Relaxed surfaces of Cu6PdO8 (Immm)

Miller indices refer to the conventional cell with roughly a = 5.6 Å, b = 5.8 Å, c = 10.3 Å. A slab's termination, or an adsorbate's site, needn't be the most stable one. Unless it was free, the lattice is the bulk crystal's, which may come from another functional.

A (011) slab (12 Cu, 16 O and 2 Pd atoms, net moment 0.1 μB), relaxed in r2SCAN with the first 15 atoms held:
30
Lattice="5.6077 0 0 2.8038 5.9334 0 0 0 23.2211" pbc="T T F"
O 5.608 1.065 9.695
O 2.804 1.018 9.78
Pd 2.804 2.916 10.334
Cu 5.608 2.916 10.334
Cu 4.206 5.882 10.334
Cu 7.01 5.882 10.334
O 2.804 4.813 10.887
O 5.608 4.766 10.972
O 2.804 2.427 12.249
O 5.608 2.524 12.252
Cu 1.402 1.407 12.888
Cu 4.206 1.407 12.888
Cu 5.608 4.374 12.888
O 2.804 0.289 13.524
O 5.608 0.387 13.527
O 5.608 5.345 7.146
O 2.804 5.539 7.25
Cu 5.608 1.362 7.816
Cu 4.208 4.402 7.764
Cu 7.007 4.402 7.764
O 5.608 3.231 8.296
O 2.804 3.359 8.374
O 5.608 4.017 14.916
O 2.804 3.939 15.062
Pd 2.804 5.859 15.44
Cu 5.608 5.857 15.431
Cu 1.402 2.841 15.527
Cu 4.206 2.841 15.527
O 2.804 1.671 16.011
O 5.608 1.77 16.07

A (011) slab (12 Cu, 16 O and 2 Pd atoms, net moment 0.1 μB), relaxed in r2SCAN with the first 15 atoms held:
30
Lattice="5.6077 0 0 2.8038 5.9334 0 0 0 23.2211" pbc="T T F"
O 5.608 5.345 5.896
O 2.804 5.539 6
Cu 4.208 4.402 6.514
Cu 7.007 4.402 6.514
Cu 5.608 1.362 6.566
O 5.608 3.231 7.046
O 2.804 3.359 7.124
O 5.608 1.065 8.445
O 2.804 1.018 8.53
Pd 2.804 2.916 9.084
Cu 5.608 2.916 9.084
Cu 4.206 5.882 9.084
Cu 7.01 5.882 9.084
O 2.804 4.813 9.637
O 5.608 4.766 9.722
O 2.804 2.451 10.999
O 5.608 2.532 11.018
Cu 1.406 1.401 11.613
Cu 4.201 1.401 11.613
Cu 5.608 4.35 11.654
O 2.804 0.253 12.172
O 5.608 0.358 12.255
O 5.608 4.018 13.66
O 2.804 3.938 13.792
Cu 5.608 5.863 14.124
Pd 2.804 5.856 14.168
Cu 1.402 2.84 14.254
Cu 4.206 2.84 14.254
O 2.804 1.666 14.711
O 5.608 1.767 14.793

A (011) slab with H2O added as an adsorbate (24 Cu, 2 H, 33 O and 4 Pd atoms, net moment 0.1 μB), relaxed in r2SCAN with the first 30 atoms held:
63
Lattice="2.8038 5.9334 0 -8.4115 5.9334 0 0 0 23.2211" pbc="T T F"
O 0 1.77 5.901
O -2.804 7.703 5.901
O -5.608 7.604 5.96
O 0 7.604 5.96
Cu -1.402 2.841 6.444
Cu -7.01 8.774 6.444
Cu -4.206 8.774 6.444
Cu -1.402 8.774 6.444
Cu -5.608 5.857 6.54
Pd -2.804 5.859 6.531
Cu 0 5.857 6.54
Pd -5.608 11.792 6.531
O -2.804 3.939 6.909
O -5.608 9.872 6.909
O -5.608 4.017 7.055
O 0 4.017 7.055
O 0 0.387 8.444
O -5.608 6.223 8.447
O 0 6.223 8.447
O -2.804 6.32 8.444
Cu -1.402 1.407 9.083
Cu -5.608 4.374 9.083
Cu 0 4.374 9.083
Cu -7.01 7.34 9.083
Cu -4.206 7.34 9.083
Cu -1.402 7.34 9.083
O -2.804 2.427 9.722
O 0 2.524 9.719
O -5.608 8.361 9.722
O -2.804 8.458 9.719
O -0.025 4.743 11.01
O -5.624 4.752 11.005
O -2.824 4.798 11.097
O -5.629 10.732 11.063
Pd -2.846 2.9 11.646
Cu -0.041 2.923 11.634
Cu -7.027 5.875 11.612
Cu -4.224 5.884 11.618
Cu -1.416 5.868 11.631
Cu 1.381 5.873 11.584
Pd -5.656 8.844 11.646
Cu -2.835 8.86 11.641
O -0.032 1.079 12.16
O -5.632 6.949 12.198
O -0.01 6.937 12.16
O -2.795 7.014 12.192
O -0.125 3.225 13.645
O -2.929 3.3 13.595
O -2.974 9.185 13.601
O -5.745 9.325 13.6
Cu -0.183 1.363 14.072
Cu -3.168 7.28 14.076
Cu -4.34 4.337 14.189
Cu -1.542 4.381 14.167
Cu 1.238 4.427 14.19
Cu -4.341 10.387 14.204
O -2.959 5.485 14.635
O 2.629 5.581 14.701
O -0.167 5.37 14.77
H -5.238 8.13 14.769
O -5.7 5.292 14.902
H -5.141 6.651 15.28
O -4.665 7.553 15.326

A (011) slab with H2O added as an adsorbate (24 Cu, 2 H, 33 O and 4 Pd atoms, net moment 0.1 μB), relaxed in r2SCAN with the first 30 atoms held:
63
Lattice="2.8038 5.9334 0 -8.4115 5.9334 0 0 0 23.2211" pbc="T T F"
O 0 1.77 5.901
O -2.804 7.703 5.901
O -5.608 7.604 5.96
O 0 7.604 5.96
Cu -1.402 2.841 6.444
Cu -7.01 8.774 6.444
Cu -4.206 8.774 6.444
Cu -1.402 8.774 6.444
Cu -5.608 5.857 6.54
Pd -2.804 5.859 6.531
Cu 0 5.857 6.54
Pd -5.608 11.792 6.531
O -2.804 3.939 6.909
O -5.608 9.872 6.909
O -5.608 4.017 7.055
O 0 4.017 7.055
O 0 0.387 8.444
O -5.608 6.223 8.447
O 0 6.223 8.447
O -2.804 6.32 8.444
Cu -1.402 1.407 9.083
Cu -5.608 4.374 9.083
Cu 0 4.374 9.083
Cu -7.01 7.34 9.083
Cu -4.206 7.34 9.083
Cu -1.402 7.34 9.083
O -2.804 2.427 9.722
O 0 2.524 9.719
O -5.608 8.361 9.722
O -2.804 8.458 9.719
O -5.625 4.743 11.012
O -2.812 4.805 11.049
O -0.006 4.752 11.004
O -5.62 10.731 11.1
Pd -2.827 2.922 11.642
Cu -0.023 2.931 11.643
Cu -7.018 5.87 11.641
Cu -4.218 5.873 11.581
Cu -1.407 5.88 11.599
Cu 1.392 5.886 11.614
Pd -5.636 8.832 11.649
Cu -2.824 8.854 11.632
O 0.003 1.088 12.204
O -5.607 6.935 12.165
O -2.822 7.007 12.152
O -0.013 6.954 12.187
O -0.133 3.259 13.616
O -2.875 3.386 13.582
O -2.869 9.14 13.643
O -5.692 9.233 13.597
Cu -0.345 1.351 14.081
Cu -2.906 7.278 14.07
Cu -4.302 4.401 14.189
Cu -1.493 4.437 14.205
Cu 1.313 4.352 14.184
Cu -4.284 10.297 14.169
O -5.696 11.412 14.631
O -2.911 5.557 14.705
O -5.708 5.327 14.802
O -0.055 5.334 14.881
H 0.533 6.675 15.321
O -1.632 1.505 15.596
H -1.206 1.163 16.392

A (011) slab (24 Cu, 32 O and 4 Pd atoms, net moment 0.2 μB), relaxed in r2SCAN with the first 30 atoms held:
60
Lattice="2.8038 5.9334 0 -8.4115 5.9334 0 0 0 23.2211" pbc="T T F"
O 0 1.77 5.901
O -2.804 7.703 5.901
O -5.608 7.604 5.96
O 0 7.604 5.96
Cu -1.402 2.841 6.444
Cu -7.01 8.774 6.444
Cu -4.206 8.774 6.444
Cu -1.402 8.774 6.444
Cu -5.608 5.857 6.54
Pd -2.804 5.859 6.531
Cu 0 5.857 6.54
Pd -5.608 11.792 6.531
O -2.804 3.939 6.909
O -5.608 9.872 6.909
O -5.608 4.017 7.055
O 0 4.017 7.055
O 0 0.387 8.444
O -5.608 6.223 8.447
O 0 6.223 8.447
O -2.804 6.32 8.444
Cu -1.402 1.407 9.083
Cu -5.608 4.374 9.083
Cu 0 4.374 9.083
Cu -7.01 7.34 9.083
Cu -4.206 7.34 9.083
Cu -1.402 7.34 9.083
O -2.804 2.427 9.722
O 0 2.524 9.719
O -5.608 8.361 9.722
O -2.804 8.458 9.719
O -5.631 4.738 11.012
O -0.023 4.739 11.012
O -2.83 4.794 11.076
O -5.633 10.727 11.077
Cu -0.029 2.921 11.637
Cu -7.031 5.871 11.605
Cu -4.232 5.873 11.596
Cu -1.423 5.87 11.601
Cu 1.375 5.873 11.598
Cu -2.832 8.855 11.636
Pd -2.833 2.903 11.651
Pd -5.637 8.836 11.651
O -0.025 1.077 12.158
O -5.63 6.939 12.165
O -0.024 6.939 12.163
O -2.827 7.011 12.151
O -2.871 3.326 13.607
O -5.674 9.255 13.606
O -0.069 3.208 13.659
O -2.87 9.14 13.658
Cu -0.071 1.335 14.074
Cu -2.868 7.267 14.067
Cu -4.278 4.383 14.18
Cu -1.467 4.384 14.186
Cu 1.33 4.38 14.183
Cu -4.27 10.316 14.182
O -2.877 5.53 14.665
O -5.677 11.46 14.662
O -0.067 5.342 14.775
O -5.677 5.351 14.758

A (011) slab with NH3 added as an adsorbate (24 Cu, 3 H, 1 N, 32 O and 4 Pd atoms, net moment 0.1 μB), relaxed in r2SCAN with the first 30 atoms held:
64
Lattice="2.8038 5.9334 0 -8.4115 5.9334 0 0 0 23.2211" pbc="T T F"
O 0 1.77 5.901
O -2.804 7.703 5.901
O -5.608 7.604 5.96
O 0 7.604 5.96
Cu -1.402 2.841 6.444
Cu -7.01 8.774 6.444
Cu -4.206 8.774 6.444
Cu -1.402 8.774 6.444
Cu -5.608 5.857 6.54
Pd -2.804 5.859 6.531
Cu 0 5.857 6.54
Pd -5.608 11.792 6.531
O -2.804 3.939 6.909
O -5.608 9.872 6.909
O -5.608 4.017 7.055
O 0 4.017 7.055
O 0 0.387 8.444
O -5.608 6.223 8.447
O 0 6.223 8.447
O -2.804 6.32 8.444
Cu -1.402 1.407 9.083
Cu -5.608 4.374 9.083
Cu 0 4.374 9.083
Cu -7.01 7.34 9.083
Cu -4.206 7.34 9.083
Cu -1.402 7.34 9.083
O -2.804 2.427 9.722
O 0 2.524 9.719
O -5.608 8.361 9.722
O -2.804 8.458 9.719
O -0.01 4.744 11.013
O -5.602 4.754 11.001
O -2.806 4.8 11.104
O -5.608 10.733 11.054
Pd -2.82 2.9 11.649
Cu -0.011 2.921 11.632
Cu -7.006 5.879 11.593
Cu -4.205 5.887 11.622
Cu -1.402 5.872 11.649
Cu 1.398 5.871 11.582
Pd -5.621 8.849 11.646
Cu -2.815 8.863 11.637
O -0.01 1.073 12.146
O 0.013 6.937 12.169
O -5.614 6.951 12.187
O -2.794 7.023 12.221
O -0.039 3.204 13.644
O -2.868 3.306 13.596
O -2.907 9.213 13.594
O -5.65 9.316 13.595
Cu -0.075 1.343 14.069
Cu -3.095 7.305 14.105
Cu -4.273 4.366 14.175
Cu -1.457 4.362 14.171
Cu 1.331 4.403 14.193
Cu -4.264 10.389 14.176
O -2.865 5.478 14.636
O -5.681 11.49 14.717
O -0.076 5.322 14.816
O -5.647 5.334 14.875
H -4.9 6.845 15.589
N -4.117 7.494 15.782
H -4.47 8.414 16.02
H -3.598 7.12 16.569

A (011) slab with NH3 added as an adsorbate (24 Cu, 3 H, 1 N, 32 O and 4 Pd atoms, net moment 0.2 μB), relaxed in r2SCAN with the first 30 atoms held:
64
Lattice="2.8038 5.9334 0 -8.4115 5.9334 0 0 0 23.2211" pbc="T T F"
O -5.608 5.345 5.896
O 0 5.345 5.896
O -2.804 5.539 6
O -5.608 11.472 6
Cu -4.208 4.402 6.514
Cu -1.399 4.402 6.514
Cu 1.399 4.402 6.514
Cu -4.203 10.335 6.514
Cu 0 1.362 6.566
Cu -2.804 7.295 6.566
O 0 3.231 7.046
O -2.804 9.164 7.046
O -2.804 3.359 7.124
O -5.608 9.292 7.124
O 0 1.065 8.445
O -2.804 6.998 8.445
O -5.608 6.952 8.53
O 0 6.952 8.53
Pd -2.804 2.916 9.084
Cu 0 2.916 9.084
Cu -7.01 5.882 9.084
Cu -4.206 5.882 9.084
Cu -1.402 5.882 9.084
Cu 1.402 5.882 9.084
Pd -5.608 8.849 9.084
Cu -2.804 8.849 9.084
O -2.804 4.813 9.637
O -5.608 10.746 9.637
O -5.608 4.766 9.722
O 0 4.766 9.722
O -2.791 2.451 10.998
O 0.004 2.536 11.022
O -5.617 8.378 10.995
O -2.805 8.472 11.02
Cu -1.397 1.406 11.624
Cu -7.01 7.334 11.62
Cu -4.211 7.34 11.611
Cu -1.394 7.346 11.615
Cu -5.614 4.359 11.656
Cu 0.008 4.361 11.651
O -5.613 6.198 12.173
O 0.007 6.202 12.172
O 0.003 0.377 12.292
O -2.802 6.31 12.262
O -5.603 4.031 13.667
O 0 4.038 13.652
O -5.594 9.875 13.711
O -2.808 3.946 13.791
Cu -5.58 5.878 14.129
Cu -0.017 5.88 14.119
Cu -1.404 2.851 14.25
Pd -2.808 5.865 14.179
Cu -6.997 8.786 14.214
Cu -4.203 8.781 14.235
Pd -5.595 11.79 14.214
Cu -1.398 8.779 14.272
O 0.013 1.807 14.805
O -5.6 7.621 14.75
O 0.006 7.605 14.764
O -2.811 7.714 14.816
N -5.593 11.347 16.251
H -5.601 10.354 16.461
H -7.572 5.843 16.657
H 2.003 5.859 16.658

A (011) slab (24 Cu, 32 O and 4 Pd atoms, net moment 0.2 μB), relaxed in r2SCAN with the first 30 atoms held:
60
Lattice="2.8038 5.9334 0 -8.4115 5.9334 0 0 0 23.2211" pbc="T T F"
O -5.608 5.345 5.896
O 0 5.345 5.896
O -2.804 5.539 6
O -5.608 11.472 6
Cu -4.208 4.402 6.514
Cu -1.399 4.402 6.514
Cu 1.399 4.402 6.514
Cu -4.203 10.335 6.514
Cu 0 1.362 6.566
Cu -2.804 7.295 6.566
O 0 3.231 7.046
O -2.804 9.164 7.046
O -2.804 3.359 7.124
O -5.608 9.292 7.124
O 0 1.065 8.445
O -2.804 6.998 8.445
O -5.608 6.952 8.53
O 0 6.952 8.53
Pd -2.804 2.916 9.084
Cu 0 2.916 9.084
Cu -7.01 5.882 9.084
Cu -4.206 5.882 9.084
Cu -1.402 5.882 9.084
Cu 1.402 5.882 9.084
Pd -5.608 8.849 9.084
Cu -2.804 8.849 9.084
O -2.804 4.813 9.637
O -5.608 10.746 9.637
O -5.608 4.766 9.722
O 0 4.766 9.722
O -2.803 2.451 10.998
O 0 2.533 11.019
O -5.607 8.383 10.998
O -2.803 8.466 11.019
Cu -1.406 1.402 11.614
Cu -7.005 7.335 11.614
Cu -4.209 7.334 11.613
Cu -1.397 7.335 11.613
Cu -5.609 4.353 11.654
Cu 0 4.352 11.654
O -5.608 6.19 12.174
O 0.001 6.19 12.173
O 0.001 0.36 12.255
O -2.802 6.293 12.255
O -5.608 4.021 13.664
O 0.001 4.021 13.661
O -2.8 3.938 13.789
O -5.605 9.872 13.786
Cu -5.605 5.866 14.127
Cu 0.003 5.865 14.124
Pd -2.797 5.856 14.168
Pd -5.607 11.79 14.168
Cu -1.399 2.842 14.254
Cu -7.008 8.775 14.253
Cu -4.205 8.776 14.254
Cu -1.399 8.775 14.255
O -5.605 7.603 14.71
O 0.005 7.601 14.71
O 0.001 1.768 14.792
O -2.804 7.701 14.792
